Relaxed point defects in GeZn2Te4 (I-42m)

Each is one defect in a periodic cell, named by the atoms that it adds and removes. Nearby atoms may have rearranged, and its site needn't be the most stable one. Unless it was free, the lattice is the bulk crystal's, which may come from another functional.

One Ge vacancy (Ge8Te36Zn18), relaxed in r2SCAN+rVV10:
62
Lattice="0 0 11.5325 9.0847 9.0847 -5.7662 -9.0847 9.0847 5.7662" pbc="T T T"
Zn 6.104 9.117 -2.789
Te 4.452 7.607 -1.422
Ge 0.002 6.018 0
Ge 0.002 12.151 0
Te -1.558 4.413 1.348
Te 1.572 7.634 1.328
Te -1.567 10.535 1.329
Te 1.564 13.756 1.348
Te 4.452 10.563 1.422
Te -1.004 17.163 1.575
Zn 6.104 9.053 2.789
Zn -2.977 6.006 2.912
Zn 3.081 6.105 2.854
Zn 0.003 9.084 2.883
Zn -3.075 12.064 2.855
Zn 2.983 12.162 2.911
Zn -0.026 2.985 2.976
Zn 0.034 15.186 2.976
Te 1.482 4.637 4.345
Te -1.476 13.534 4.344
Te -4.643 4.645 4.427
Te -1.448 7.515 4.437
Te 4.674 7.524 4.419
Te -4.669 10.645 4.418
Te 1.453 10.655 4.437
Te -1.542 1.547 4.571
Ge 3.116 3.115 5.671
Ge -3.11 15.057 5.67
Ge -3.064 9.085 5.766
Ge 3.069 9.085 5.766
Ge -3.11 3.112 5.863
Te -1.542 16.622 6.961
Te -4.669 7.524 7.114
Te 1.453 7.515 7.095
Te 4.674 10.646 7.114
Te -1.448 10.655 7.095
Te -4.643 13.524 7.106
Te -1.476 4.635 7.188
Te 1.482 13.532 7.188
Te -8.074 10.093 7.339
Zn 0.034 2.983 8.556
Zn 2.983 6.008 8.621
Zn 0.003 9.085 8.65
Zn -2.977 12.163 8.62
Zn -0.026 15.185 8.556
Zn -3.075 6.105 8.678
Zn -6.097 9.056 8.743
Zn 3.081 12.065 8.679
Te -1.004 1.006 9.958
Te -4.447 10.565 10.111
Te -4.436 4.438 10.191
Te 1.564 4.414 10.185
Te -1.567 7.635 10.204
Te 1.572 10.535 10.204
Te -1.558 13.756 10.184
Te -7.535 7.539 10.338
Ge -5.969 5.97 11.628
Te -7.535 10.63 12.727
Te -4.436 13.731 12.874
Te -4.447 7.604 12.954
Zn -6.097 9.114 14.322
Te -8.074 8.076 15.726
